Relaxed crystal structures

PmAg3Te3 (R-3), relaxed in HSE06:
{"group": "R-3", "cell": {"a": 7.937, "c": 22.091}, "sites": [["Ag", "18f", 0.0018, 0.3543, 0.1268], ["Pm", "6c", 0, 0, 0.3339], ["Te", "18f", 0.0015, 0.3247, 0.9238]]}

TbCu3Te3 (R-3), relaxed in HSE06:
{"group": "R-3", "cell": {"a": 7.47, "c": 21.109}, "sites": [["Tb", "6c", 0, 0, 0.1647], ["Cu", "18f", 0.0102, 0.3596, 0.6252], ["Te", "18f", 0.0039, 0.3224, 0.4177]]}

YAg3Se3 (P-31m), relaxed in HSE06:
{"group": "P-31m", "cell": {"a": 7.472, "c": 6.922}, "sites": [["Ag", "6k", 0.3347, 0, 0.378], ["Y", "2c", "1/3", "2/3", 0], ["Se", "6k", 0.3398, 0, 0.7814]]}

NdCu3S3 (P-31m), relaxed in HSE06:
{"group": "P-31m", "cell": {"a": 6.793, "c": 6.529}, "sites": [["Nd", "2c", "1/3", "2/3", 0], ["Cu", "6k", 0.3394, 0, 0.3695], ["S", "6k", 0.3319, 0, 0.7408]]}

LaCu3S3 (P-31m), relaxed in HSE06:
{"group": "P-31m", "cell": {"a": 6.825, "c": 6.642}, "sites": [["La", "2c", "1/3", "2/3", 0], ["Cu", "6k", 0.338, 0, 0.3721], ["S", "6k", 0.3325, 0, 0.7364]]}

PrAg3Se3 (P-31m), relaxed in HSE06:
{"group": "P-31m", "cell": {"a": 7.593, "c": 7.022}, "sites": [["Ag", "6k", 0.3394, 0, 0.3731], ["Pr", "2c", "1/3", "2/3", 0], ["Se", "6k", 0.334, 0, 0.7701]]}

NdCu3S3 (R-3), relaxed in HSE06:
{"group": "R-3", "cell": {"a": 6.8, "c": 19.597}, "sites": [["Nd", "6c", 0, 0, 0.1665], ["Cu", "18f", 0.0009, 0.3382, 0.6231], ["S", "18f", 0.0001, 0.3324, 0.7468]]}
